Relaxed structures: amorphous Si50Ta42Al8 oxide

A learned potential made each cell by melting and quenching, and set its density. DFT then relaxed only the atoms.

A cell of the glass (Al2O54Si13Ta10), relaxed in r2SCAN:
79
Lattice="10.7726 0 0 0 10.7726 0 0 0 10.7726" pbc="T T T"
Si 4.341 7.563 0.108
O 7.354 2.572 0.297
Ta 7.962 0.746 0.637
Si 7.271 4.164 0.587
O 3.709 6.172 0.644
O 0.255 8.16 0.577
O 3.765 1.229 0.951
Si 4.275 4.697 1.016
O 6.322 0.206 1.142
O 10.664 5.394 1.056
O 5.873 4.684 1.206
O 8.931 9.863 1.214
O 5.327 8.042 1.28
O 0.43 2.746 1.485
O 8.33 4.58 1.726
O 0.475 0.143 2.095
Al 4.917 0.606 2.146
O 9.003 1.52 2.076
Ta 10.453 9.195 2.068
Si 9.533 5.491 2.276
Si 10.572 1.602 2.436
O 3.628 4.127 2.383
O 9.172 7.05 2.577
Si 5.426 8.554 2.859
O 1.344 8.417 3.039
O 4.57 9.913 2.983
O 5.209 2.024 3.143
O 6.974 8.752 3.177
O 9.861 4.822 3.744
O 4.879 7.419 3.933
Al 8.356 8.052 3.872
O 9.847 9.049 3.921
O 0.057 1.909 4.005
Ta 4.179 3.28 4.039
O 2.612 2.382 4.439
O 4.09 5.064 4.778
Ta 0.99 8.193 4.814
Si 1.119 2.461 5.088
Si 4.098 6.643 5.114
O 2.638 7.389 5.236
Si 10.381 5.058 5.274
O 0.06 6.631 5.276
O 0.843 4.007 5.455
O 8.045 7.683 5.522
O 5.229 2.747 5.719
O 0.813 9.724 5.936
O 1.155 1.52 6.4
O 9.453 4.844 6.581
O 4.675 6.638 6.653
Si 0.454 0.172 6.97
Si 7.647 7.986 7.024
O 9.676 0.568 7.175
O 7.089 0.662 7.279
Ta 6.112 2.288 7.272
O 6.167 8.608 7.292
O 3.621 8.8 7.63
O 7.34 3.589 7.65
O 7.636 6.549 7.793
Si 4.892 7.771 7.783
O 8.553 9.129 7.758
Si 8.406 10.732 7.979
Ta 8.55 5.006 8.34
O 1.014 10.452 8.405
O 4.904 2.249 8.646
O 1.372 7.756 8.822
Ta 2.51 9.388 8.974
O 3.458 0.211 9.234
O 9.796 6.339 9.17
O 9.862 3.671 9.422
O 4.981 7.337 9.361
O 8.363 0.356 9.556
O 1.678 2.366 9.843
O 7.542 4.931 9.965
O 1.527 5.138 9.957
Ta 3.516 1.946 10.068
Ta 0.509 6.757 10.11
O 3.923 3.75 10.543
Ta 0.495 3.685 10.58
O 3.135 8.645 10.634

A cell of the glass (Al2O52Si12Ta10), relaxed in r2SCAN:
76
Lattice="10.6294 0 0 0 10.6294 0 0 0 10.6294" pbc="T T T"
O 2.537 5.677 0.063
O 10.294 5.252 0.348
O 2.775 0.756 0.358
O 8.158 8.769 0.441
O 3.677 3.175 0.616
O 3.262 8.777 0.804
Si 2.671 10.176 1.446
O 6.205 7.68 1.479
Ta 3.017 4.57 1.689
O 0.517 7.379 1.679
Si 0.053 5.835 1.782
O 1.102 9.907 1.77
O 4.232 6.06 1.891
O 1.255 4.874 2.313
Ta 7.597 8.872 2.25
Si 0.328 8.736 2.572
O 9.384 9.148 2.704
O 9.405 5.768 2.771
O 3.439 10.507 2.812
O 6.755 10.496 2.794
Ta 5.509 6.72 3.247
O 3.557 3.789 3.277
O 5.527 2.208 3.638
O 6.631 5.005 3.57
O 7.404 7.434 3.583
O 4.638 8.22 3.833
Si 6.313 0.874 3.998
O 0.794 8.476 4.065
Ta 8.39 5.497 4.34
Al 3.791 9.691 4.281
O 8.617 3.655 4.632
Ta 4.927 3.843 4.67
O 4.618 5.72 4.681
O 7.578 1.235 4.944
O 5.333 10.537 5.003
O 10.221 5.599 5.36
Si 7.774 2.693 5.634
O 2.679 9.726 5.612
Al 0.32 8.862 5.683
O 6.359 3.426 5.885
O 7.688 6.324 5.945
O 7.271 8.993 5.926
O 3.71 3.259 6.023
O 10.393 10.477 6.044
O 9.635 7.898 6.45
Si 5.921 9.731 6.388
O 1.545 1.698 6.58
O 1.427 7.709 6.632
Si 8.047 7.753 6.658
O 4.764 8.689 6.785
Ta 0.444 6.046 6.914
O 8.528 2.586 7.021
O 2.164 5.2 7.055
Si 0.528 0.575 7.237
Ta 2.285 3.274 7.258
Ta 2.887 9.04 7.397
O 0.28 3.801 7.457
O 6.148 0.197 7.566
O 1.355 10.043 7.996
Si 9.691 2.883 8.07
O 7.555 7.817 8.203
O 10.321 1.421 8.374
O 10.021 6.086 8.496
O 3.766 10.347 8.501
O 2.917 7.664 8.798
O 2.88 2.609 8.908
Si 5.287 0.012 8.957
O 9.065 3.738 9.289
Si 9.289 5.294 9.73
O 5.101 1.392 9.82
O 5.904 9.405 9.774
O 5.272 6.71 9.866
Ta 6.926 7.717 9.999
Si 3.61 1.916 10.229
O 7.949 6.068 10.166
Ta 3.57 7.19 10.443

A cell of the glass (Al2O52Si12Ta10), relaxed in r2SCAN:
76
Lattice="10.6294 0 0 0 10.6294 0 0 0 10.6294" pbc="T T T"
O 0.02 4.022 0.049
O 2.734 3.755 0.232
O 2.543 9.44 0.241
O 10.364 7.006 0.257
Ta 0.801 10.452 0.324
O 8.055 8.613 0.444
O 5.508 9.51 0.423
O 1.903 1.439 1.197
Ta 10.599 5.494 1.173
Si 2.947 4.424 1.705
Ta 6.77 9.135 1.834
O 4.298 5.254 1.93
O 1.693 5.47 1.907
O 10.575 9.938 1.917
O 6.26 7.335 2.117
O 8.008 0.025 2.178
O 9.31 5.315 2.487
Si 2.299 1.748 2.763
O 2.879 3.257 2.812
O 6.811 4.467 2.774
Si 9.282 10.019 2.942
O 5.563 9.824 3.148
O 3.415 0.694 3.221
Ta 5.525 5.905 3.219
O 8.57 8.575 3.302
Si 8.136 4.923 3.562
O 1.014 1.71 3.736
O 4.404 7.317 3.956
Si 4.574 0.011 4.112
O 7.489 6.358 4.125
O 9.81 0.004 4.33
O 8.763 4.134 4.748
O 5.403 1.108 4.947
O 5.214 5.033 4.937
Si 0.197 1.084 5.009
O 2.058 7.598 5.181
Ta 8.301 7.779 5.183
Si 3.632 7.985 5.18
O 3.822 9.616 5.162
O 10.112 7.924 5.612
O 7.16 9.055 5.808
O 10.009 2.061 5.934
O 1.3 0.408 6.01
O 0.738 4.519 5.983
Al 9.776 3.75 6.095
Si 4.948 4.475 6.431
Si 5.392 1.516 6.525
O 3.359 4.163 6.557
O 8.006 6.578 6.633
O 4.183 7.507 6.606
O 5.75 3.086 6.685
Ta 0.999 7.504 6.788
O 3.788 1.379 6.92
Si 1.889 4.533 7.093
O 6.27 0.529 7.411
Ta 2.469 0.201 7.485
Al 6.872 9.539 7.496
O 9.148 4.403 7.602
O 5.397 5.522 7.625
O 1.965 6.082 7.603
O 1.693 8.979 7.611
Si 8.812 5.921 7.881
Si 4.938 7.041 7.945
O 10.144 6.952 8.027
O 5.933 8.263 8.324
O 8.377 9.249 8.33
O 1.506 3.526 8.35
O 3.933 9.976 8.498
O 1.888 0.988 9.073
O 8.147 6.402 9.282
O 3.989 7.145 9.318
Ta 9.055 8.119 9.62
O 10.621 9.318 9.772
Ta 1.318 2.726 10.047
Ta 4.095 8.928 9.966
O 10.536 1.418 10.415

A cell of the glass (Al2O52Si12Ta10), relaxed in r2SCAN:
76
Lattice="10.6294 0 0 0 10.6294 0 0 0 10.6294" pbc="T T T"
Si 2.33 9.666 0.079
Ta 3.972 1.927 0.325
O 2.797 3.383 0.492
O 3.411 8.613 0.647
Si 10.451 6.147 0.975
O 7.431 3.239 1.139
Ta 4.787 7.436 1.348
O 1.269 10.113 1.253
O 0.097 7.692 1.379
Si 7.25 9.936 1.425
O 6.081 8.825 1.524
O 0.966 5.229 1.657
O 9.044 5.715 1.745
O 3.361 6.22 1.794
O 6.081 5.872 1.947
O 8.653 9.27 1.917
O 4.395 1.463 2.033
Ta 7.506 4.8 2.174
Ta 10.502 9.368 2.331
O 6.836 0.464 2.515
Si 2.209 5.489 2.694
O 9.956 0.456 3.325
O 2.772 4.189 3.41
O 4.728 7.768 3.414
Ta 5.45 1.154 3.655
O 7.499 4.081 3.89
O 1.64 6.409 3.934
O 0.483 8.784 3.962
O 4.825 2.72 4.332
O 4.436 10.439 4.463
O 7.052 1.601 4.801
Ta 9.104 0.739 4.942
Al 3.616 3.895 4.885
Ta 4.45 8.611 4.983
Si 7.567 3.12 5.211
O 9.682 6.909 5.268
O 7.972 9.844 5.253
O 9.095 2.66 5.43
Ta 0.911 7.42 5.37
O 4.634 5.218 5.505
O 2.813 8.194 5.644
O 7.178 6.191 5.68
O 2.616 3.127 6.09
O 10.297 0.386 6.24
Si 5.998 5.265 6.329
O 5.817 8.711 6.268
O 6.71 3.774 6.402
Si 8.551 6.69 6.406
Si 7.306 9.318 6.66
O 1.092 6.103 6.845
O 0.524 8.678 6.837
O 8.194 8.067 7.189
Si 2.011 2.632 7.462
O 9.142 5.618 7.477
O 1.78 1.037 7.624
O 7.229 10.507 7.71
O 5.738 5.886 7.802
O 0.612 3.446 7.873
Ta 0.573 10.206 7.891
Ta 0.244 5.252 8.267
O 3.055 2.987 8.696
O 9.74 10.58 8.914
Al 8.065 0.477 9.123
O 8.059 2.235 9.287
O 1.916 5.354 9.31
O 1.582 9.328 9.328
Si 5.717 5.662 9.387
Si 2.962 4.263 9.726
O 6.961 4.674 9.761
O 4.425 4.842 9.844
O 10.189 5.862 10.031
O 5.589 2.357 10.156
Si 7.067 3.093 10.157
O 3.188 0.394 10.327
O 5.584 7.01 10.253
O 7.382 10.525 10.594

A cell of the glass (Al2O52Si12Ta10), relaxed in r2SCAN:
76
Lattice="10.6294 0 0 0 10.6294 0 0 0 10.6294" pbc="T T T"
Si 3.448 6.384 0.221
Ta 8.284 10.581 0.272
O 4.909 7.064 0.396
Ta 0.787 0.78 0.5
O 5.865 4.622 0.615
O 6.392 0.32 0.886
Si 6.196 6.203 0.882
O 3.77 3.066 0.952
O 9.694 3.27 1.347
O 9.823 0.431 1.429
O 2.954 5.785 1.636
O 8.177 9.191 1.698
O 1.863 1.284 1.992
O 4.438 9.035 2.404
O 6.314 6.446 2.487
Ta 5.527 10.563 2.45
Ta 3.053 2.609 2.628
O 1.382 3.73 2.872
Ta 9.99 4.172 2.931
O 0.294 5.915 2.932
O 4.623 1.46 2.959
O 8.42 5.221 2.982
Ta 2.087 5.73 3.345
Si 8.185 9.205 3.32
O 2.349 7.614 3.442
Si 7.415 6.258 3.689
O 6.844 10.139 3.686
O 3.545 4.093 3.847
Si 3.623 8.54 3.769
O 8.037 7.731 3.938
O 9.429 9.909 4.049
O 3.136 9.99 4.296
O 2.559 1.867 4.623
O 9.756 3.487 4.646
O 4.548 7.759 4.788
O 7.059 5.67 5.163
Si 2.391 0.354 5.301
O 1.988 5.389 5.284
Si 9.881 10.434 5.511
O 0.876 10.523 5.494
Ta 2.555 3.629 5.658
O 9.298 1.196 5.958
Al 9.926 2.761 6.275
O 1.047 3.019 6.475
Al 4.712 7.885 6.523
O 9.347 9.347 6.637
O 3.177 0.406 6.695
Si 6.667 5.507 6.748
O 5.423 9.471 6.752
O 3.866 3.489 6.958
O 6.41 3.908 7.026
O 5.418 6.416 7.077
Si 4.618 0.03 7.431
O 5.488 1.404 7.353
O 3.254 8.037 7.509
Si 5.263 2.966 7.651
O 7.831 5.908 7.833
O 9.438 3.062 7.968
O 0.889 9.113 8.239
Ta 9.628 9.116 8.473
O 4.054 10.218 8.908
Ta 2.603 8.932 8.985
O 9.533 7.35 9.093
O 5.137 3.053 9.257
Si 8.409 6.191 9.319
O 7.906 9.49 9.407
O 10.031 10.55 9.719
Ta 9.492 3.049 9.826
O 9.156 4.898 9.919
O 3.621 5.077 9.895
O 0.639 2.32 10.032
O 8.153 1.798 10.221
O 2.484 7.477 10.196
Si 4.61 3.93 10.48
O 7.396 6.638 10.51
O 1.917 10.116 10.515

A cell of the glass (Al2O52Si12Ta10), relaxed in r2SCAN:
76
Lattice="10.6294 0 0 0 10.6294 0 0 0 10.6294" pbc="T T T"
Si 1.986 3.121 0.4
O 0.562 9.116 0.449
Si 2.197 9.195 0.535
O 8.797 9.828 0.543
O 6.483 7.133 0.797
O 2.731 7.703 0.788
O 5.592 2.818 0.979
O 0.891 4.013 1.166
O 3.015 2.551 1.496
Ta 4.462 7.139 1.462
O 9.173 4.901 1.606
Ta 8.276 6.546 1.667
Al 9.952 9.383 1.783
O 2.598 10.123 1.814
O 4.976 8.996 1.874
Si 4.494 2.455 2.137
O 4.939 5.543 2.325
Si 10.414 4.068 2.353
O 9.367 7.82 2.371
O 4.721 0.919 2.595
Si 4.021 10.105 2.598
O 10.099 2.524 2.764
O 10.384 10.513 2.939
O 7.23 6.083 3.18
O 3.54 7.413 3.245
O 4.659 3.378 3.457
O 0.195 4.895 3.655
Si 10.163 1.225 3.755
O 7.223 3.505 3.853
Ta 5.855 4.835 3.892
O 3.826 9.792 4.212
O 8.727 1.157 4.542
O 0.693 1.317 4.881
Ta 4.011 7.765 5.009
O 4.999 6.168 5.09
Al 0.149 4.485 5.343
Ta 7.802 2.53 5.429
O 6.07 1.192 5.491
O 3.161 1.381 5.732
O 9.282 3.615 5.67
O 1.566 3.594 5.82
Ta 4.633 0.189 5.873
O 5.217 8.895 5.926
Si 1.67 2.012 5.974
O 6.284 4.09 6.067
O 2.49 7.735 6.184
O 0.195 5.906 6.428
O 7.846 2.03 7.322
Ta 1.194 7.053 7.399
O 1.265 1.594 7.504
Ta 6.014 4.561 7.846
O 4.397 10.624 7.756
O 4.188 5.145 7.963
O 6.507 6.438 8.256
O 0.086 8.214 8.286
O 7.913 9.031 8.64
Si 8.286 2.731 8.711
O 7.744 4.265 8.669
O 2.074 6.272 8.822
Si 0.423 1.644 8.867
O 9.89 2.767 8.889
O 5.426 3.071 8.917
O 10.271 0.214 8.977
Si 3.365 5.39 9.339
Si 4.416 10.176 9.305
Ta 6.851 7.701 9.534
O 5.319 8.832 9.519
Ta 9.542 9.241 9.576
O 2.904 9.82 9.822
O 7.523 1.969 9.95
O 2.762 4.043 9.959
O 5.091 0.743 10.152
O 1.344 1.889 10.178
Si 5.917 2.139 10.168
O 8.654 7.28 10.345
O 4.359 6.134 10.357
